Relaxed point defects in Zr2Ge (I4/mcm)

Each is one defect in a periodic cell, named by the atoms that it adds and removes. Nearby atoms may have rearranged, and its site needn't be the most stable one. Unless it was free, the lattice is the bulk crystal's, which may come from another functional.

One Zr vacancy (Ge16Zr31, net moment 2.1 μB), relaxed in r2SCAN:
47
Lattice="0 0 -10.8159 -6.6677 6.6677 5.4079 6.6677 6.6677 -5.4079" pbc="T T T"
Zr 4.369 7.703 -13.52
Ge 3.277 3.351 -12.158
Ge 6.667 6.666 -12.168
Ge 3.332 10.001 -12.168
Zr 4.393 5.618 -10.816
Zr 2.285 7.727 -10.816
Zr 1.041 11.044 -10.816
Ge -0.004 0.017 -9.469
Ge 3.277 3.351 -9.474
Ge 0.017 6.611 -9.474
Ge 6.667 6.666 -9.463
Ge 3.332 10.001 -9.463
Zr 1.048 2.277 -8.064
Zr -1.056 4.382 -8.064
Zr 2.279 5.613 -8.091
Zr -2.298 7.703 -8.112
Zr 4.369 7.703 -8.112
Zr 1.037 8.955 -8.114
Zr -1.046 11.038 -8.11
Ge -0.01 6.688 -6.753
Zr -1.047 2.287 -5.408
Zr 1.047 4.38 -5.408
Zr -2.286 5.628 -5.408
Zr 4.375 5.628 -5.408
Zr -4.374 7.71 -5.408
Zr 2.294 7.709 -5.408
Zr -1.082 8.974 -5.408
Zr 1.042 11.042 -5.408
Ge -0.01 6.688 -4.063
Zr 1.048 2.277 -2.751
Zr -1.056 4.382 -2.751
Zr -4.381 5.621 -2.704
Zr 2.279 5.613 -2.725
Zr -2.298 7.703 -2.704
Zr 1.037 8.955 -2.702
Zr -1.046 11.038 -2.706
Ge -0.004 0.017 -1.347
Ge -3.317 3.33 -1.347
Ge 0.017 6.611 -1.342
Ge -3.314 9.992 -1.345
Zr -0.994 2.339 0
Zr -2.292 5.627 0
Zr -4.373 7.715 0
Zr -1.027 8.92 0
Ge -3.317 3.33 1.347
Ge -3.314 9.992 1.345
Zr -4.381 5.621 2.704

One Ge vacancy (Ge15Zr32), relaxed in r2SCAN:
47
Lattice="0 0 -10.8159 -6.6677 6.6677 5.4079 6.6677 6.6677 -5.4079" pbc="T T T"
Zr 4.405 7.708 -13.504
Ge 3.334 3.334 -12.168
Zr 1.03 4.358 -10.819
Zr 4.378 5.627 -10.815
Zr 2.295 7.712 -10.822
Zr 1.04 11.073 -10.832
Ge 3.328 3.328 -9.464
Ge 0 6.668 -9.464
Zr 1.04 2.263 -8.096
Zr -1.03 4.358 -8.109
Zr 2.295 5.624 -8.106
Zr -2.295 7.712 -8.106
Zr 4.378 7.708 -8.113
Zr 1.03 8.978 -8.109
Zr -1.04 11.073 -8.096
Ge 0 0 -6.786
Ge -3.334 3.334 -6.76
Ge 3.334 3.334 -6.76
Ge 0 6.668 -6.76
Zr -1.04 2.29 -5.407
Zr 1.044 4.373 -5.414
Zr -2.31 5.637 -5.411
Zr 4.405 5.627 -5.424
Zr -4.405 7.708 -5.424
Zr 2.31 7.698 -5.411
Zr -1.044 8.963 -5.414
Zr 1.04 11.045 -5.407
Ge 0 0 -4.056
Ge -3.339 3.339 -4.056
Ge 3.339 3.339 -4.056
Ge 0 6.668 -4.056
Zr 1.04 2.29 -2.705
Zr -1.044 4.373 -2.698
Zr -4.405 5.627 -2.688
Zr 2.31 5.637 -2.701
Zr -2.31 7.698 -2.701
Zr 1.044 8.963 -2.698
Zr -1.04 11.045 -2.705
Ge -3.334 3.334 -1.352
Ge 0 6.668 -1.352
Ge 0 0 -1.325
Zr -1.04 2.263 -0.016
Zr -2.295 5.624 -0.006
Zr -4.378 7.708 0.001
Zr -1.03 8.978 -0.003
Ge -3.328 3.328 1.352
Zr -4.378 5.627 2.703
